Relaxed structures from a DFT study of a vacancy of Sn in free-standing monolayer SnS (puckered)

They can include metastable forms and reference structures, such as a clean host or a free molecule. Learned potentials proposed many of the starting structures, and made any amorphous part.

A slab (S50Sn49, charge +1, net moment 1 μB), relaxed in r2SCAN+rVV10:
99
Lattice="19.7938 0 0 0 21.7673 0 0 0 19" pbc="T T F"
Sn 19.771 21.748 7.76
Sn 8.021 0.076 7.917
Sn 11.938 0.018 7.992
Sn 15.86 0.01 7.991
Sn 3.91 0.13 8.01
Sn 19.787 17.325 7.986
Sn 3.947 17.383 7.968
Sn 7.927 17.418 7.994
Sn 11.886 17.406 8.038
S 5.977 20.074 8.025
Sn 0.109 4.262 8.148
Sn 11.893 4.369 8.122
Sn 15.812 4.458 8.053
Sn 0.004 13.011 8.125
Sn 3.961 13.009 8.119
Sn 7.888 13.019 8.119
Sn 11.826 13.014 8.143
Sn 15.812 13.043 8.119
Sn 15.84 17.373 8.054
Sn 7.956 4.391 8.191
Sn 7.883 8.628 8.206
Sn 3.903 8.687 8.23
Sn 11.876 8.702 8.175
Sn 15.831 8.711 8.162
Sn 19.785 8.72 8.186
S 1.966 20.086 8.257
S 17.813 2.728 8.389
Sn 4.029 4.532 8.448
S 13.901 20.038 8.435
S 17.842 20.022 8.389
S 9.928 20.068 8.381
S 9.91 2.611 8.533
S 13.876 2.654 8.477
S 2.014 15.648 8.485
S 17.807 15.609 8.477
S 5.927 15.703 8.469
S 9.894 15.696 8.505
S 13.851 15.66 8.518
S 5.918 2.706 8.586
S 5.773 6.748 8.636
S 9.879 6.959 8.622
S 13.848 6.961 8.613
S 17.809 6.972 8.564
S 9.834 11.238 8.554
S 1.991 11.277 8.599
S 5.942 11.293 8.602
S 13.814 11.309 8.585
S 17.803 11.317 8.591
S 1.958 6.999 8.705
S 1.633 2.199 8.937
S 0.444 0.952 10.142
S 7.902 0.345 10.493
S 11.925 0.414 10.536
S 15.933 0.481 10.504
S 0.024 17.828 10.488
S 7.862 17.991 10.517
S 3.963 18.057 10.493
Sn 5.882 19.8 10.491
S 4.187 0.11 10.57
S 15.854 4.742 10.623
S 0.023 13.515 10.649
S 3.973 13.509 10.638
S 7.904 13.548 10.638
S 15.814 13.519 10.646
S 11.892 17.918 10.554
S 15.887 17.88 10.59
S 11.867 4.742 10.674
S 7.929 4.755 10.739
S 19.757 4.769 10.675
S 7.85 9.051 10.712
S 11.857 9.135 10.711
S 15.817 9.152 10.694
S 19.761 9.166 10.721
S 11.816 13.498 10.669
S 3.964 9.132 10.759
Sn 1.93 19.741 10.814
Sn 17.918 2.341 10.914
Sn 17.862 19.57 10.906
Sn 9.908 19.666 10.937
Sn 9.937 2.097 11.036
Sn 13.938 2.152 11
S 3.899 4.73 10.952
Sn 1.984 15.247 11.03
Sn 5.93 15.279 11.015
Sn 9.873 15.281 11.04
Sn 17.818 15.259 11.029
Sn 13.879 19.645 10.979
Sn 5.928 2.049 11.073
Sn 13.858 6.461 11.132
Sn 17.819 6.517 11.094
Sn 9.854 10.826 11.095
Sn 1.966 10.881 11.143
Sn 5.924 10.87 11.143
Sn 13.842 10.884 11.122
Sn 17.784 10.895 11.134
Sn 13.824 15.235 11.053
Sn 1.917 6.49 11.24
Sn 5.918 6.459 11.225
Sn 9.901 6.485 11.163

A slab (S50Sn49, charge +2), relaxed in HSE06:
99
Lattice="19.8228 0 0 0 22.1929 0 0 0 19" pbc="T T F"
S 6.036 20.485 7.75
S 17.755 20.475 7.654
Sn 15.74 0.073 7.775
Sn 8.064 0.121 7.856
Sn 11.892 0.068 7.946
Sn 0.169 0.29 7.974
Sn 3.909 17.563 7.969
Sn 19.783 17.693 8.032
Sn 3.902 0.253 8.107
Sn 7.928 17.721 8.146
Sn 15.823 17.732 8.097
Sn 7.852 4.517 8.221
Sn 11.914 4.511 8.175
Sn 15.96 4.502 8.19
Sn 11.871 17.785 8.24
Sn 0.191 4.238 8.339
Sn 3.789 4.233 8.344
Sn 3.978 13.182 8.347
Sn 19.811 13.213 8.328
S 2.014 20.628 8.344
S 13.95 2.721 8.445
Sn 0.034 8.815 8.368
Sn 3.931 8.814 8.385
Sn 7.914 8.79 8.406
Sn 11.906 8.815 8.386
Sn 15.911 8.833 8.363
Sn 7.948 13.242 8.382
Sn 11.881 13.282 8.426
Sn 15.826 13.258 8.359
S 9.939 20.527 8.402
S 13.821 20.509 8.352
S 17.896 2.65 8.522
S 9.896 2.798 8.467
S 5.901 2.659 8.576
S 5.95 15.996 8.587
S 17.817 16.022 8.566
S 9.939 6.991 8.737
S 5.932 7.078 8.738
S 13.901 7.07 8.709
S 17.869 7.081 8.721
S 1.922 16 8.653
S 1.98 7.097 8.805
S 1.983 11.51 8.793
S 5.979 11.497 8.807
S 9.936 11.536 8.835
S 13.834 11.543 8.81
S 17.808 11.537 8.787
S 9.856 16.085 8.786
S 13.881 16.088 8.752
S 1.983 2.328 8.871
Sn 17.783 20.32 10.039
Sn 5.762 20.023 10.073
S 16.057 0.149 10.372
S 7.976 0.437 10.426
S 3.968 18.413 10.439
S 11.891 0.553 10.499
S 19.606 18.605 10.478
S 16.036 18.647 10.595
S 19.43 22.132 10.562
S 15.913 4.803 10.749
S 11.87 18.446 10.702
S 7.685 18.676 10.677
S 4.527 22.019 10.717
S 12.003 4.682 10.772
S 0.007 4.759 10.849
S 7.889 4.79 10.788
S 19.802 13.824 10.843
Sn 13.762 2.391 10.939
S 3.944 4.773 10.854
S 7.967 9.222 10.943
S 11.9 9.24 10.922
S 3.975 9.284 10.927
S 15.849 9.272 10.902
S 19.806 9.302 10.908
S 3.953 13.815 10.856
S 7.905 13.832 10.891
S 15.856 13.855 10.867
Sn 1.875 20.263 10.892
Sn 13.842 20.253 10.939
Sn 17.816 2.057 11.009
Sn 9.876 2.236 10.965
S 11.887 13.879 10.953
Sn 9.942 20.295 10.975
Sn 6.04 2.085 11.07
Sn 17.832 15.6 11.128
Sn 9.89 6.477 11.233
Sn 13.96 6.538 11.213
Sn 17.926 6.521 11.239
Sn 1.963 15.498 11.188
Sn 5.921 15.57 11.154
Sn 1.975 6.461 11.322
Sn 5.857 6.521 11.256
Sn 1.977 10.996 11.325
Sn 5.966 10.973 11.336
Sn 9.925 10.97 11.346
Sn 13.877 10.986 11.325
Sn 17.832 11.017 11.317
Sn 9.885 15.554 11.303
Sn 13.878 15.583 11.272

A slab (S50Sn49, charge +2), relaxed in HSE06:
99
Lattice="19.8228 0 0 0 22.1929 0 0 0 19" pbc="T T F"
S 17.868 20.612 7.503
Sn 15.683 0.21 7.696
Sn 0 17.706 7.842
Sn 15.872 17.682 7.799
Sn 7.894 22.03 7.847
Sn 0.125 0.126 7.891
Sn 11.747 0.095 7.858
Sn 11.904 17.604 7.877
Sn 7.925 17.653 7.939
Sn 15.82 13.187 8.016
Sn 3.948 17.735 7.979
Sn 4.061 22.142 8.018
Sn 0.01 4.504 8.143
Sn 11.81 4.494 8.105
Sn 15.901 4.456 8.06
Sn 15.742 8.902 8.137
Sn 0.073 13.266 8.071
Sn 4.001 13.268 8.147
Sn 7.898 13.277 8.145
Sn 11.844 13.298 8.08
S 13.761 20.607 8.124
Sn 11.877 8.866 8.213
Sn 19.586 9.145 8.154
S 13.914 2.686 8.347
Sn 7.828 4.729 8.266
Sn 4.049 8.739 8.326
S 9.965 15.862 8.34
S 13.998 15.933 8.333
S 17.821 16.001 8.283
S 5.998 20.254 8.264
S 9.908 20.417 8.264
S 2 20.495 8.258
S 17.851 2.659 8.406
S 9.765 2.874 8.442
Sn 7.983 8.886 8.37
S 17.961 11.354 8.437
S 1.907 16.003 8.438
S 5.905 15.985 8.417
S 1.901 2.741 8.543
S 17.789 7.275 8.521
S 13.853 11.528 8.496
S 5.638 3.07 8.626
S 2.554 6.432 8.615
S 13.822 7.11 8.57
S 5.93 11.466 8.604
S 2.01 11.558 8.561
S 9.891 11.58 8.603
S 9.947 7.037 8.687
S 6.029 7.151 8.852
Sn 3.601 4.264 9.198
Sn 17.781 20.294 9.891
S 16.039 0.078 10.283
S 19.555 18.546 10.311
S 15.991 18.613 10.299
S 7.86 0.441 10.359
S 11.797 0.581 10.414
S 8.024 18.099 10.442
S 11.977 18.193 10.364
S 4.102 0.142 10.546
S 15.95 13.68 10.514
S 3.886 18.28 10.482
S 19.416 22.105 10.468
S 15.894 4.896 10.596
S 11.969 13.841 10.592
S 19.774 13.801 10.577
S 7.898 13.863 10.642
S 12.004 4.697 10.694
S 19.751 4.955 10.699
S 0.057 9.283 10.676
S 11.892 9.394 10.724
S 15.817 9.383 10.673
S 3.933 13.852 10.656
Sn 13.803 20.168 10.671
S 7.93 4.961 10.848
S 3.938 9.317 10.82
Sn 17.826 15.547 10.836
Sn 9.916 19.843 10.801
Sn 5.858 20.042 10.845
Sn 1.943 20.117 10.825
Sn 17.79 2.003 10.875
Sn 9.75 2.198 10.918
Sn 13.65 2.368 10.85
S 7.997 9.379 10.884
Sn 13.941 15.485 10.879
Sn 9.891 15.645 10.906
Sn 17.825 11.058 11.027
Sn 1.955 15.549 10.968
Sn 5.936 15.64 10.973
Sn 5.843 1.944 11.088
Sn 13.936 6.58 11.077
Sn 17.82 6.696 11.059
Sn 1.974 11.094 11.098
Sn 5.945 11.1 11.146
Sn 13.862 11.149 11.058
Sn 9.969 11.171 11.15
Sn 1.884 6.63 11.204
Sn 9.985 6.561 11.201
Sn 6.029 6.728 11.409
S 3.961 4.881 11.497

A slab (S50Sn49, charge +1, net moment 1 μB), relaxed in HSE06:
99
Lattice="19.8228 0 0 0 22.1929 0 0 0 19" pbc="T T F"
S 6.067 20.452 7.679
Sn 8.051 0.047 7.837
Sn 15.78 0.015 8.04
Sn 3.688 0.316 8.033
Sn 11.948 0.055 8.054
Sn 19.757 0.074 8.138
Sn 3.975 17.729 8.081
Sn 7.945 17.738 8.1
Sn 7.854 4.481 8.226
Sn 0.008 17.713 8.161
Sn 11.889 17.707 8.214
Sn 15.838 17.687 8.184
S 17.754 20.392 8.154
Sn 3.829 4.261 8.333
Sn 11.923 4.472 8.251
Sn 15.966 4.474 8.293
Sn 3.963 13.238 8.331
Sn 7.942 13.252 8.333
Sn 0.181 4.186 8.359
Sn 0.037 8.823 8.394
Sn 3.934 8.818 8.368
Sn 7.901 8.842 8.368
Sn 11.893 8.829 8.391
Sn 15.885 8.794 8.421
Sn 19.811 13.235 8.373
Sn 11.895 13.295 8.4
Sn 15.851 13.28 8.383
S 9.999 20.504 8.388
S 1.93 20.569 8.426
S 5.93 2.636 8.54
S 9.865 2.712 8.499
S 13.85 20.465 8.49
S 13.94 2.758 8.576
S 5.958 16.036 8.56
S 17.855 16.004 8.635
S 17.887 2.636 8.663
S 5.937 7.105 8.723
S 9.915 7.079 8.721
S 9.871 16.033 8.718
S 13.865 15.968 8.685
S 2.019 16.06 8.701
S 13.851 7.01 8.751
S 1.982 7.092 8.795
S 17.868 7.088 8.754
S 1.981 11.532 8.782
S 5.952 11.531 8.755
S 9.928 11.538 8.776
S 17.821 11.521 8.804
S 13.863 11.565 8.807
S 2.073 2.388 8.879
Sn 5.988 20.314 10.062
S 7.725 0.095 10.433
S 4.191 18.6 10.528
S 15.873 0.354 10.601
S 11.922 0.562 10.6
S 7.756 18.625 10.601
Sn 17.9 20.097 10.612
S 4.34 22.143 10.584
S 19.52 0.027 10.705
S 11.868 18.311 10.695
S 15.886 18.341 10.696
S 19.799 18.406 10.65
S 11.801 4.686 10.836
S 7.893 4.833 10.774
S 15.906 4.844 10.845
S 3.989 13.829 10.84
S 7.904 13.825 10.84
S 0.04 4.768 10.862
S 3.988 4.79 10.852
S 0 9.313 10.93
S 3.974 9.31 10.9
S 7.939 9.295 10.898
S 11.892 9.293 10.917
S 0.021 13.834 10.88
S 11.871 13.849 10.925
S 15.872 13.855 10.888
Sn 5.972 2.02 11.02
Sn 10.085 2.412 10.996
S 15.823 9.247 10.95
Sn 13.867 20.037 11.043
Sn 2.021 20.233 10.982
Sn 9.947 20.19 10.953
Sn 13.975 2.172 11.071
Sn 5.953 15.598 11.112
Sn 17.873 2.033 11.161
Sn 13.931 6.529 11.247
Sn 5.882 6.554 11.24
Sn 9.846 6.553 11.225
Sn 2.001 15.523 11.214
Sn 9.893 15.55 11.236
Sn 13.877 15.588 11.222
Sn 17.85 15.6 11.187
Sn 2.008 6.468 11.307
Sn 17.959 6.529 11.27
Sn 1.994 11.026 11.309
Sn 5.949 11.034 11.284
Sn 9.904 11.032 11.293
Sn 13.867 11.022 11.318
Sn 17.831 11.005 11.321

A slab (S50Sn49, charge -1, net moment 1 μB), relaxed in r2SCAN+rVV10:
99
Lattice="19.7938 0 0 0 21.7673 0 0 0 19" pbc="T T F"
Sn 11.876 17.336 7.92
Sn 11.877 0.014 7.999
Sn 0.013 13.08 8.034
Sn 3.946 13.08 8.033
Sn 7.899 13.061 8.005
Sn 11.876 13.077 8.013
Sn 15.854 13.061 8.006
Sn 7.919 17.416 7.959
Sn 15.833 17.415 7.96
Sn 0.004 17.468 7.99
Sn 3.955 17.468 7.989
Sn 7.936 21.752 7.983
Sn 15.818 21.752 7.985
Sn 0.008 0.06 8.101
Sn 3.951 0.06 8.099
Sn 7.861 4.352 8.111
Sn 11.878 4.385 8.078
Sn 15.893 4.351 8.111
Sn 0.021 8.651 8.073
Sn 3.939 8.653 8.072
Sn 7.889 8.701 8.068
Sn 11.877 8.711 8.058
Sn 15.865 8.702 8.068
Sn 0.112 4.195 8.187
Sn 3.847 4.195 8.19
S 6 19.989 8.329
S 17.753 19.989 8.33
S 9.877 11.325 8.428
S 13.876 11.326 8.429
S 9.907 15.606 8.358
S 13.845 15.606 8.357
S 1.979 15.721 8.426
S 5.921 15.703 8.394
S 17.832 15.702 8.395
S 9.924 20.029 8.378
S 13.829 20.029 8.378
S 1.98 20.066 8.421
S 9.888 2.658 8.478
S 13.866 2.658 8.479
S 1.981 6.912 8.542
S 5.921 6.953 8.51
S 9.886 6.98 8.492
S 13.868 6.98 8.491
S 17.832 6.954 8.511
S 1.98 11.343 8.47
S 5.911 11.332 8.453
S 17.842 11.332 8.454
S 5.914 2.582 8.551
S 17.84 2.58 8.552
S 1.98 2.496 8.663
S 11.876 17.795 10.44
S 7.955 0.389 10.525
S 11.877 0.441 10.531
S 15.798 0.388 10.527
S 7.894 13.537 10.519
S 11.876 13.496 10.525
S 15.859 13.538 10.52
S 0.005 13.558 10.548
S 3.954 13.559 10.547
S 7.963 17.803 10.467
S 15.79 17.802 10.467
S 3.965 17.924 10.507
S 19.788 17.924 10.508
S 4.082 0.196 10.618
S 19.672 0.195 10.62
S 7.905 4.801 10.631
S 11.877 4.815 10.607
S 15.849 4.801 10.631
S 0.01 9.166 10.588
S 3.951 9.166 10.587
S 7.908 9.183 10.583
S 11.877 9.193 10.572
S 15.845 9.183 10.584
S 0.006 4.766 10.693
S 3.955 4.766 10.695
Sn 5.94 15.315 10.931
Sn 9.886 15.278 10.906
Sn 13.866 15.279 10.905
Sn 17.813 15.315 10.932
Sn 9.889 19.521 10.898
Sn 13.864 19.521 10.899
Sn 5.875 19.74 10.877
Sn 17.878 19.74 10.878
Sn 9.893 2.145 10.987
Sn 13.861 2.145 10.988
Sn 5.897 6.505 11.04
Sn 9.879 6.539 11.019
Sn 13.875 6.54 11.018
Sn 17.857 6.504 11.04
Sn 1.98 10.902 10.996
Sn 5.926 10.91 10.983
Sn 9.892 10.936 10.963
Sn 13.861 10.935 10.963
Sn 17.828 10.91 10.983
Sn 1.98 15.301 10.953
Sn 1.98 19.696 10.956
Sn 5.878 2.011 11.063
Sn 17.876 2.011 11.065
Sn 1.98 6.459 11.08

A slab (S50Sn49, charge -1, net moment 1 μB), relaxed in HSE06:
99
Lattice="19.8228 0 0 0 22.1929 0 0 0 19" pbc="T T F"
Sn 11.894 17.599 7.841
Sn 7.938 17.692 7.908
Sn 15.85 17.693 7.909
Sn 0.018 13.292 8.021
Sn 3.947 13.292 8.021
Sn 7.899 13.258 7.971
Sn 11.894 13.262 7.952
Sn 15.889 13.258 7.971
Sn 0.005 17.783 7.981
Sn 3.959 17.783 7.981
Sn 7.949 22.134 7.962
Sn 15.838 22.135 7.962
Sn 11.894 22.186 7.972
Sn 7.868 4.441 8.149
Sn 15.92 4.439 8.147
Sn 11.894 4.454 8.087
Sn 0.025 8.785 8.142
Sn 3.94 8.785 8.143
Sn 7.896 8.847 8.103
Sn 15.891 8.848 8.103
Sn 11.894 8.857 8.074
Sn 3.998 22.155 8.1
Sn 19.789 22.155 8.101
S 9.93 15.867 8.232
S 13.858 15.867 8.233
Sn 0.082 4.383 8.34
Sn 3.881 4.382 8.349
S 5.929 15.997 8.308
S 17.858 15.997 8.309
S 6.029 20.351 8.279
S 9.939 20.429 8.288
S 13.848 20.429 8.289
S 17.759 20.351 8.28
S 9.892 2.733 8.435
S 13.895 2.733 8.435
S 5.907 11.532 8.411
S 9.877 11.518 8.358
S 13.91 11.518 8.358
S 17.881 11.531 8.411
S 1.982 11.553 8.443
S 1.982 16.029 8.359
S 1.983 20.42 8.373
S 1.983 2.742 8.475
S 5.875 2.695 8.514
S 17.912 2.693 8.512
S 5.916 7.09 8.548
S 9.895 7.13 8.477
S 13.892 7.131 8.477
S 17.871 7.092 8.547
S 1.983 7.016 8.612
S 8.007 18.102 10.4
S 11.894 18.114 10.35
S 15.781 18.102 10.401
S 7.967 0.399 10.489
S 11.894 0.447 10.495
S 15.821 0.399 10.49
S 11.894 13.734 10.451
S 0.002 13.831 10.521
S 3.963 13.831 10.521
S 7.912 13.796 10.471
S 15.876 13.795 10.471
S 3.984 18.255 10.491
S 19.803 18.255 10.491
S 4.127 0.133 10.609
S 19.661 0.133 10.609
S 11.894 4.915 10.609
S 0.013 9.364 10.635
S 3.952 9.364 10.635
S 7.919 9.382 10.6
S 11.894 9.395 10.572
S 15.868 9.383 10.601
S 7.925 4.912 10.666
S 15.863 4.91 10.664
S 3.971 4.913 10.837
S 19.816 4.912 10.832
Sn 9.909 15.538 10.777
Sn 13.878 15.537 10.777
Sn 5.958 15.588 10.837
Sn 17.83 15.587 10.837
Sn 9.911 19.835 10.794
Sn 13.876 19.836 10.794
Sn 5.901 20.075 10.837
Sn 17.886 20.075 10.838
Sn 9.908 2.148 10.927
Sn 13.88 2.148 10.926
Sn 5.937 11.119 10.939
Sn 9.91 11.144 10.894
Sn 13.878 11.144 10.894
Sn 17.85 11.119 10.939
Sn 1.982 15.58 10.875
Sn 1.983 20.017 10.903
Sn 5.878 1.982 11.009
Sn 17.91 1.984 11.007
Sn 9.906 6.642 10.996
Sn 13.883 6.641 10.996
Sn 1.982 11.12 10.967
Sn 5.948 6.642 11.083
Sn 17.84 6.64 11.082
Sn 1.981 6.608 11.159

A slab (S50Sn49, charge -2), relaxed in r2SCAN+rVV10:
99
Lattice="19.7938 0 0 0 21.7673 0 0 0 19" pbc="T T F"
Sn 0.096 4.168 8.023
Sn 3.859 4.165 8.026
Sn 11.877 4.379 8.046
Sn 7.899 13.08 8.04
Sn 11.877 13.099 8.036
Sn 15.854 13.081 8.04
Sn 11.876 17.319 7.976
Sn 7.912 17.436 8.027
Sn 15.842 17.439 8.028
Sn 7.931 21.705 8.012
Sn 11.876 21.741 8.025
Sn 15.822 21.703 8.014
Sn 0.025 0.063 8.137
Sn 3.938 0.057 8.133
Sn 7.857 4.32 8.062
Sn 15.895 4.321 8.061
Sn 0.022 8.667 8.067
Sn 3.935 8.668 8.067
Sn 7.878 8.724 8.073
Sn 11.876 8.733 8.059
Sn 15.875 8.725 8.074
Sn 0.012 13.102 8.066
Sn 3.947 13.1 8.066
Sn 0.005 17.498 8.061
Sn 3.954 17.496 8.06
S 1.976 2.429 8.276
S 9.912 15.595 8.411
S 13.839 15.595 8.409
S 6.033 19.941 8.418
S 17.72 19.94 8.419
S 9.934 19.996 8.438
S 13.819 19.995 8.439
S 5.931 2.537 8.487
S 17.822 2.537 8.485
S 9.897 2.652 8.454
S 13.856 2.651 8.454
S 1.979 6.937 8.492
S 5.922 6.977 8.484
S 9.883 7.002 8.465
S 13.87 7.004 8.465
S 17.829 6.978 8.486
S 5.909 11.349 8.48
S 9.868 11.342 8.454
S 13.886 11.342 8.455
S 1.979 11.364 8.488
S 17.843 11.352 8.48
S 1.979 15.739 8.48
S 5.916 15.722 8.452
S 17.838 15.722 8.452
S 1.98 20.053 8.489
S 7.971 0.403 10.535
S 15.782 0.404 10.535
S 11.876 0.451 10.538
S 7.985 17.774 10.534
S 11.875 17.777 10.497
S 15.766 17.77 10.535
S 4.1 0.198 10.649
S 0.017 4.685 10.567
S 3.94 4.683 10.569
S 7.901 4.792 10.575
S 11.877 4.831 10.566
S 15.851 4.791 10.574
S 0.012 9.163 10.586
S 3.946 9.163 10.586
S 7.902 9.177 10.59
S 11.877 9.192 10.575
S 15.85 9.179 10.592
S 7.889 13.539 10.556
S 11.876 13.481 10.551
S 15.864 13.541 10.557
S 0.007 13.564 10.583
S 3.952 13.565 10.582
S 3.963 17.928 10.577
S 19.79 17.93 10.578
S 19.652 0.196 10.652
Sn 13.866 15.274 10.95
Sn 5.877 2.041 11.014
Sn 17.876 2.043 11.012
Sn 9.894 2.158 10.97
Sn 13.859 2.159 10.97
Sn 1.979 6.367 11.01
Sn 5.851 6.441 10.994
Sn 17.9 6.442 10.996
Sn 9.865 6.538 10.981
Sn 13.888 6.537 10.981
Sn 1.979 10.888 11.005
Sn 5.916 10.896 11
Sn 9.887 10.931 10.977
Sn 13.865 10.932 10.979
Sn 17.837 10.897 11
Sn 1.98 15.306 10.996
Sn 5.94 15.315 10.979
Sn 9.888 15.27 10.952
Sn 17.814 15.316 10.979
Sn 9.889 19.502 10.959
Sn 13.86 19.5 10.959
Sn 1.98 19.703 11.024
Sn 5.87 19.756 10.973
Sn 17.881 19.757 10.973

A slab (S50Sn49, charge +2), relaxed in HSE06:
99
Lattice="19.8228 0 0 0 22.1929 0 0 0 19" pbc="T T F"
S 6.047 20.455 7.648
S 17.756 20.492 7.748
Sn 8.048 0.052 7.774
Sn 15.723 0.126 7.86
Sn 11.895 0.064 7.953
Sn 3.773 0.311 7.989
Sn 0.055 17.549 7.957
Sn 4.005 17.684 8.019
Sn 0.05 0.244 8.113
Sn 7.969 17.727 8.087
Sn 15.863 17.711 8.142
Sn 7.827 4.5 8.213
Sn 11.874 4.511 8.191
Sn 15.935 4.516 8.244
Sn 11.919 17.772 8.234
Sn 3.979 13.202 8.328
Sn 19.814 13.165 8.346
S 1.947 20.63 8.344
Sn 0.182 4.229 8.37
Sn 3.787 4.241 8.378
Sn 0.041 8.802 8.403
Sn 3.936 8.805 8.389
Sn 7.882 8.826 8.382
Sn 11.884 8.81 8.401
Sn 15.881 8.779 8.421
Sn 15.845 13.225 8.379
Sn 7.964 13.251 8.359
Sn 11.912 13.274 8.426
S 9.975 20.497 8.351
S 13.852 20.525 8.399
S 5.899 2.648 8.55
S 9.84 2.72 8.456
S 13.893 2.795 8.483
S 17.891 2.659 8.597
S 2.041 15.989 8.639
S 5.973 16.016 8.552
S 17.838 15.984 8.576
S 5.925 7.074 8.747
S 9.891 7.067 8.734
S 9.913 16.076 8.747
S 13.853 6.986 8.756
S 1.991 7.085 8.833
S 17.863 7.065 8.758
S 1.987 11.498 8.799
S 5.982 11.53 8.796
S 9.957 11.538 8.815
S 13.856 11.525 8.838
S 17.814 11.481 8.815
S 13.939 16.073 8.777
S 1.998 2.319 8.904
Sn 6.006 20.305 10.032
Sn 18.031 20.013 10.069
S 7.736 0.125 10.374
S 15.814 0.428 10.43
S -0.001 18.401 10.426
S 11.896 0.545 10.507
S 4.18 18.591 10.465
S 7.754 18.63 10.587
S 4.362 22.116 10.57
S 11.923 18.434 10.696
S 16.106 18.67 10.674
S 19.261 22.008 10.722
S 11.788 4.675 10.79
S 7.883 4.799 10.772
S 15.9 4.784 10.812
S 3.987 13.825 10.839
Sn 10.029 2.39 10.947
S 0.029 4.762 10.878
S 3.967 4.756 10.888
S 11.892 9.242 10.937
S 3.987 9.3 10.926
S 7.944 9.275 10.919
S 19.818 9.278 10.943
S 0.015 13.81 10.852
S 15.888 13.822 10.887
S 7.934 13.855 10.865
Sn 9.945 20.237 10.937
Sn 2.093 20.25 10.89
Sn 5.983 2.03 11.03
Sn 13.912 2.224 10.978
S 15.824 9.213 10.957
S 11.909 13.873 10.953
Sn 13.846 20.287 10.972
Sn 17.745 2.075 11.088
Sn 5.956 15.604 11.117
Sn 17.87 15.562 11.145
Sn 9.834 6.532 11.24
Sn 2.002 15.498 11.176
Sn 5.874 6.52 11.267
Sn 13.902 6.477 11.252
Sn 17.937 6.512 11.278
Sn 1.992 10.994 11.335
Sn 5.961 11.019 11.328
Sn 9.916 10.991 11.333
Sn 17.825 10.966 11.345
Sn 13.911 15.547 11.295
Sn 9.916 15.579 11.267
Sn 1.996 6.457 11.351
Sn 13.869 10.97 11.352

A slab (S50Sn49, charge +2), relaxed in HSE06:
99
Lattice="19.8228 0 0 0 22.1929 0 0 0 19" pbc="T T F"
S 6.048 20.464 7.679
S 17.741 20.466 7.681
Sn 8.063 0.098 7.81
Sn 15.723 0.101 7.812
Sn 11.893 0.007 7.906
Sn 0.021 17.528 7.883
Sn 3.943 17.528 7.882
Sn 0.107 0.281 8.077
Sn 3.85 0.286 8.077
Sn 11.894 4.519 8.127
Sn 7.954 17.728 8.089
Sn 15.834 17.727 8.091
Sn 7.869 4.479 8.192
Sn 15.918 4.479 8.192
Sn 11.894 17.792 8.237
Sn 7.882 8.783 8.341
Sn 15.906 8.783 8.341
Sn 3.976 13.146 8.261
Sn 19.812 13.145 8.262
Sn 7.962 13.212 8.32
Sn 15.827 13.211 8.321
S 1.981 20.632 8.32
S 9.911 2.751 8.432
S 13.876 2.751 8.432
Sn 0.188 4.215 8.369
Sn 3.778 4.216 8.369
Sn 0.026 8.768 8.351
Sn 3.94 8.768 8.351
Sn 11.894 8.773 8.353
Sn 11.894 13.252 8.384
S 9.927 20.479 8.357
S 13.861 20.48 8.358
S 5.887 2.637 8.541
S 17.901 2.637 8.542
S 1.982 15.894 8.517
S 5.966 15.977 8.508
S 17.821 15.977 8.51
S 5.927 7.028 8.713
S 9.876 7.028 8.7
S 13.912 7.027 8.7
S 17.862 7.027 8.712
S 1.983 11.465 8.735
S 1.983 7.067 8.796
S 5.98 11.496 8.752
S 9.954 11.506 8.779
S 13.835 11.505 8.779
S 17.808 11.495 8.753
S 9.882 16.092 8.752
S 13.906 16.092 8.753
S 1.985 2.268 8.934
Sn 5.777 20.015 9.997
Sn 18.01 20.013 9.999
S 7.98 0.42 10.383
S 15.807 0.421 10.385
S 3.979 18.387 10.361
S 19.809 18.386 10.362
S 11.894 0.44 10.454
S 7.677 18.651 10.619
S 16.111 18.651 10.621
S 11.894 4.78 10.705
S 11.894 18.46 10.699
S 4.527 21.986 10.673
S 19.259 21.985 10.674
S 7.892 4.724 10.755
S 15.896 4.724 10.756
S 0.001 13.788 10.771
S 3.964 13.788 10.771
S 7.921 13.814 10.828
S 15.867 13.814 10.829
Sn 1.983 20.212 10.846
Sn 9.919 2.207 10.924
Sn 13.868 2.208 10.925
S 0.017 4.752 10.868
S 3.95 4.754 10.869
S 7.936 9.249 10.877
S 11.894 9.196 10.891
S 15.853 9.248 10.877
S 3.983 9.269 10.886
S 19.806 9.268 10.886
S 11.894 13.856 10.912
Sn 9.946 20.288 10.94
Sn 13.841 20.29 10.94
Sn 6.062 2.087 11.034
Sn 17.725 2.088 11.036
Sn 1.982 15.469 11.078
Sn 5.932 15.542 11.077
Sn 17.856 15.541 11.078
Sn 5.893 6.481 11.233
Sn 9.886 6.48 11.208
Sn 13.902 6.48 11.208
Sn 17.897 6.48 11.233
Sn 1.983 6.462 11.321
Sn 9.917 10.944 11.295
Sn 13.871 10.943 11.295
Sn 1.983 10.967 11.275
Sn 5.958 10.984 11.288
Sn 17.83 10.983 11.288
Sn 9.896 15.536 11.26
Sn 13.893 15.535 11.261
